Relaxed structures: Rb2SrSe2O8

In Rb2SrSe2O8, a fraction x of the Rb atoms was replaced by Cs. Every composition used one cell of 13 atoms with 2 of these sites, and the atoms and the lattice relaxed.

Rb2SrSe2O8 (R-3m), relaxed in MS1 (VASP):
{"group": "R-3m", "cell": {"a": 5.845, "c": 22.331}, "sites": [["O", "6c", 0, 0, 0.3227], ["O", "18h", 0.0207, 0.5104, 0.245], ["Rb", "6c", 0, 0, 0.1992], ["Se", "6c", 0, 0, 0.397], ["Sr", "3a", 0, 0, 0]]}

Rb2SrSe2O8 (R-3m), relaxed in r2SCAN0+SOC (our DFT code):
{"group": "R-3m", "cell": {"a": 5.736, "c": 21.842}, "sites": [["O", "6c", 0, 0, 0.3232], ["O", "18h", 0.0233, 0.5116, 0.2448], ["Rb", "6c", 0, 0, 0.1981], ["Se", "6c", 0, 0, 0.3973], ["Sr", "3a", 0, 0, 0]]}

Rb2SrSe2O8 (R-3m), relaxed in WC (SIESTA):
{"group": "R-3m", "cell": {"a": 5.736, "c": 22.141}, "sites": [["O", "6c", 0, 0, 0.3218], ["O", "18h", 0.0097, 0.5049, 0.2434], ["Rb", "6c", 0, 0, 0.2003], ["Se", "6c", 0, 0, 0.3979], ["Sr", "3a", 0, 0, 0]]}

CsRbSrSe2O8 (R3m), relaxed in MS1 (VASP):
{"group": "R3m", "cell": {"a": 5.904, "c": 23.118}, "sites": [["Cs", "3a", 0, 0, 0.8021], ["O", "3a", 0, 0, 0.3217], ["O", "3a", 0, 0, 0.6773], ["O", "9b", 0.0239, 0.5119, 0.2483], ["O", "9b", 0.1785, 0.357, 0.084], ["Rb", "3a", 0, 0, 0.2032], ["Se", "3a", 0, 0, 0.3934], ["Se", "3a", 0, 0, 0.6057], ["Sr", "3a", 0, 0, 0]]}

CsRbSrSe2O8 (R3m), relaxed in r2SCAN0+SOC (our DFT code):
{"group": "R3m", "cell": {"a": 5.797, "c": 22.629}, "sites": [["Cs", "3a", 0, 0, 0.8031], ["O", "3a", 0, 0, 0.322], ["O", "3a", 0, 0, 0.677], ["O", "9b", 0.0265, 0.5133, 0.2483], ["O", "9b", 0.1798, 0.3596, 0.0841], ["Rb", "3a", 0, 0, 0.2017], ["Se", "3a", 0, 0, 0.3936], ["Se", "3a", 0, 0, 0.6056], ["Sr", "3a", 0, 0, 0]]}

CsRbSrSe2O8 (R3m), relaxed in WC (SIESTA):
{"group": "R3m", "cell": {"a": 5.783, "c": 22.81}, "sites": [["Cs", "3a", 0, 0, 0.8015], ["O", "3a", 0, 0, 0.3208], ["O", "3a", 0, 0, 0.6784], ["O", "9b", 0.0125, 0.5062, 0.2463], ["O", "9b", 0.1727, 0.3455, 0.0861], ["Rb", "3a", 0, 0, 0.2031], ["Se", "3a", 0, 0, 0.3946], ["Se", "3a", 0, 0, 0.6046], ["Sr", "3a", 0, 0, 0.9999]]}

Cs2SrSe2O8 (R-3m), relaxed in MS1 (VASP):
{"group": "R-3m", "cell": {"a": 5.958, "c": 23.69}, "sites": [["Cs", "6c", 0, 0, 0.2008], ["O", "6c", 0, 0, 0.3218], ["O", "18h", 0.0263, 0.5132, 0.2515], ["Se", "6c", 0, 0, 0.3916], ["Sr", "3a", 0, 0, 0]]}

Cs2SrSe2O8 (R-3m), relaxed in r2SCAN0+SOC (our DFT code):
{"group": "R-3m", "cell": {"a": 5.851, "c": 23.186}, "sites": [["Cs", "6c", 0, 0, 0.1994], ["O", "6c", 0, 0, 0.3221], ["O", "18h", 0.029, 0.5145, 0.2515], ["Se", "6c", 0, 0, 0.3918], ["Sr", "3a", 0, 0, 0]]}
